Relaxed structures from a DFT study of (CH3)3CN adsorbed on Si-terminated Mo3Si(110)

They can include metastable forms and reference structures, such as a clean host or a free molecule. Learned potentials proposed many of the starting structures, and made any amorphous part.

A slab (C4H9Mo48NSi24), relaxed in rev-vdW-DF2 with the first 32 atoms held:
86
Lattice="11.9807 0 0 -3.9936 11.2955 0 0 0 25" pbc="T T F"
Si 5.99 0 6
Si 9.984 1.412 6
Si 1.997 2.824 6
Si 5.99 4.236 6
Si -1.997 5.648 6
Si 1.997 7.06 6
Si 5.99 8.472 6
Si -1.997 9.884 6
Mo 0.499 0.706 6.865
Mo 3.494 0.706 6.865
Mo -0.499 3.53 6.865
Mo 8.486 3.53 6.865
Mo 4.493 6.354 6.865
Mo 7.488 6.354 6.865
Mo 0.499 9.178 6.865
Mo 3.494 9.178 6.865
Mo 7.987 0.706 7.729
Mo 5.99 2.118 7.729
Mo 3.994 3.53 7.729
Mo 1.997 4.942 7.729
Mo 0 6.354 7.729
Mo -1.997 7.766 7.729
Mo 7.987 9.178 7.729
Mo 5.99 10.589 7.729
Mo 1.498 2.118 8.594
Mo 10.483 2.118 8.594
Mo 6.489 4.942 8.594
Mo 9.485 4.942 8.594
Mo 2.496 7.766 8.594
Mo 5.491 7.766 8.594
Mo -1.498 10.589 8.594
Mo 1.498 10.589 8.594
Si 0 0.013 9.426
Si 3.989 1.402 9.435
Si 7.999 2.845 9.447
Si -0.002 4.224 9.439
Si 3.997 5.653 9.447
Si 7.978 7.04 9.445
Si 0.011 8.485 9.438
Si 3.991 9.88 9.43
Mo 9.423 0.63 10.324
Mo 6.551 0.795 10.319
Mo 5.426 3.457 10.316
Mo 2.555 3.608 10.316
Mo 1.444 6.268 10.347
Mo -1.427 6.417 10.316
Mo -2.561 9.087 10.313
Mo 6.547 9.263 10.316
Mo 1.98 0.684 11.128
Mo 3.99 7.778 11.143
Mo -0.008 2.13 11.152
Mo 9.989 3.548 11.184
Mo 7.983 4.947 11.174
Mo 5.976 6.351 11.175
Mo 2.007 9.227 11.152
Mo -0.004 10.603 11.159
Mo 4.432 2.064 12.103
Mo 7.53 2.204 12.109
Mo 8.439 7.704 12.108
Mo -0.481 7.862 12.076
Mo 4.442 10.535 12.107
Mo 7.524 10.659 12.101
Mo 0.541 4.869 12.199
Mo 3.494 5.045 12.153
Si 6.033 0.1 12.694
Si 9.934 1.359 12.693
Si 2.038 2.77 12.654
Si 5.907 4.187 12.709
Si -1.925 5.723 12.7
Si 1.927 7.165 12.686
Si 6.024 8.539 12.686
Si -2.06 9.836 12.687
N 2.077 5.691 13.66
H 4.263 6.16 15.149
C 2.133 5.691 15.155
H 3.205 7.594 15.236
H 3.245 3.82 15.303
H 0.678 7.311 15.343
H 1.471 3.624 15.387
H -0.034 5.679 15.405
C 3.33 6.554 15.581
C 2.315 4.267 15.684
C 0.834 6.283 15.711
H 3.425 6.565 16.677
H 2.361 4.283 16.783
H 0.87 6.313 16.81

A slab (C4H9Mo48NSi24), relaxed in rev-vdW-DF2 with the first 32 atoms held:
86
Lattice="11.9807 0 0 -3.9936 11.2955 0 0 0 25" pbc="T T F"
Si 5.99 0 6
Si 9.984 1.412 6
Si 1.997 2.824 6
Si 5.99 4.236 6
Si -1.997 5.648 6
Si 1.997 7.06 6
Si 5.99 8.472 6
Si -1.997 9.884 6
Mo 0.499 0.706 6.865
Mo 3.494 0.706 6.865
Mo -0.499 3.53 6.865
Mo 8.486 3.53 6.865
Mo 4.493 6.354 6.865
Mo 7.488 6.354 6.865
Mo 0.499 9.178 6.865
Mo 3.494 9.178 6.865
Mo 7.987 0.706 7.729
Mo 5.99 2.118 7.729
Mo 3.994 3.53 7.729
Mo 1.997 4.942 7.729
Mo 0 6.354 7.729
Mo -1.997 7.766 7.729
Mo 7.987 9.178 7.729
Mo 5.99 10.589 7.729
Mo 1.498 2.118 8.594
Mo 10.483 2.118 8.594
Mo 6.489 4.942 8.594
Mo 9.485 4.942 8.594
Mo 2.496 7.766 8.594
Mo 5.491 7.766 8.594
Mo -1.498 10.589 8.594
Mo 1.498 10.589 8.594
Si 0.003 0.004 9.43
Si 3.983 1.399 9.438
Si 7.996 2.843 9.445
Si -0.004 4.23 9.447
Si 3.995 5.659 9.439
Si 7.976 7.039 9.447
Si 0.005 8.482 9.435
Si 3.993 9.871 9.426
Mo 9.428 0.621 10.316
Mo 6.554 0.796 10.313
Mo 5.421 3.467 10.316
Mo 2.55 3.616 10.347
Mo 1.438 6.275 10.317
Mo -1.433 6.427 10.316
Mo -2.558 9.088 10.319
Mo 6.551 9.253 10.324
Mo 0.004 2.105 11.143
Mo 2.013 9.2 11.128
Mo 1.986 0.656 11.152
Mo 9.998 3.533 11.175
Mo 7.991 4.936 11.174
Mo 5.985 6.335 11.184
Mo 4.001 7.754 11.152
Mo 0.004 10.576 11.159
Mo 4.475 2.021 12.076
Mo 7.535 2.179 12.108
Mo 8.445 7.679 12.109
Mo -0.439 7.82 12.103
Mo 4.456 10.52 12.101
Mo 7.539 10.644 12.107
Mo 0.499 4.838 12.153
Mo 3.453 5.014 12.199
Si 6.054 0.047 12.687
Si 9.951 1.345 12.686
Si 2.067 2.719 12.685
Si 5.919 4.16 12.7
Si -1.913 5.696 12.709
Si 1.956 7.113 12.654
Si 6.04 8.525 12.693
Si -2.039 9.784 12.695
N 1.917 4.192 13.661
H 0.794 2.285 15.237
H -0.268 3.717 15.15
C 1.861 4.191 15.155
H 3.32 2.575 15.342
H 0.746 6.06 15.304
H 4.029 4.208 15.405
H 2.519 6.26 15.388
C 0.667 3.325 15.581
C 3.162 3.602 15.711
C 1.677 5.615 15.685
H 0.571 3.314 16.677
H 3.126 3.571 16.81
H 1.631 5.598 16.784
